Ca2SiTe3Se (Amm2)

This crystal was built from Ca2SnSe4 (Cmmm; itself a constructed crystal) by replacing Sn by Si, then replacing 75% of the Se by Te in an ordered pattern.

Method
Structure relaxed by PBEsol in the program VASP. Relaxed separately: the machine-learned potential PET-OMat-S and mBEEF (VASP).

Computing times, on virtual CPUs of a shared AMD EPYC server
Method | k-points | One run
PBEsol (VASP) | 6×6×10 | 4.6 min on 1 CPU
mBEEF (VASP) | 6×6×10 | 2.2 min on 6 CPUs
HSE06 (VASP) | 6×6×10 | 35 min on 16 CPUs
PET-OMat-S | n/a | under 1 s on 1 CPU
One run is the wall time to compute the 7-atom cell from scratch, at fixed geometry with those k-points, plus any analysis of its bands, orbitals and charges, which differs between methods. HSE06 (VASP) takes its exact exchange from every second k-point along each axis.

A machine-learned potential finds that this structure, once disturbed, distorts and gains at least 102 meV per atom. mBEEF is a meta-GGA that was fitted to molecules, solids and adsorption together.

Structure
data_Ca2SiTe3Se
_symmetry_space_group_name_H-M 'Amm2'
_symmetry_Int_Tables_number 38
_cell_length_a 3.974
_cell_length_b 11.814
_cell_length_c 9.381
_cell_angle_alpha 90
_cell_angle_beta 90
_cell_angle_gamma 90
loop_
_atom_site_label
_atom_site_fract_x
_atom_site_fract_y
_atom_site_fract_z
Ca1 0 0.2651 0.2596
Te1 0 0 0.2919
Se1 0 0 0.6782
Te2 0.5 0.2694 0.0078
Si1 0.5 0 0.4951

Ca has 1 Se at 2.88 and 5 Te at 3.09 to 3.15 Å; Si has 2 Se at 2.63 and 4 Te at 2.73 to 2.75 Å.

Stability
At 0 K, PET-OMat-S finds it unstable, with imaginary vibration at the zone centre (down to 76i cm⁻¹).

Properties
Formation energy (eV/atom): PBEsol gives −0.854, PET-OMat-S gives −0.853, mBEEF gives −0.942
Volume per atom (Å³): PBEsol gives 31.46, PET-OMat-S gives 33.09, mBEEF gives 33.29
Bulk modulus (GPa): PBEsol gives 32
Shear modulus (GPa): PBEsol gives 18
Debye temperature from elasticity (K): PBEsol gives 212

It has no band gap in PBEsol. It has none in HSE06 either.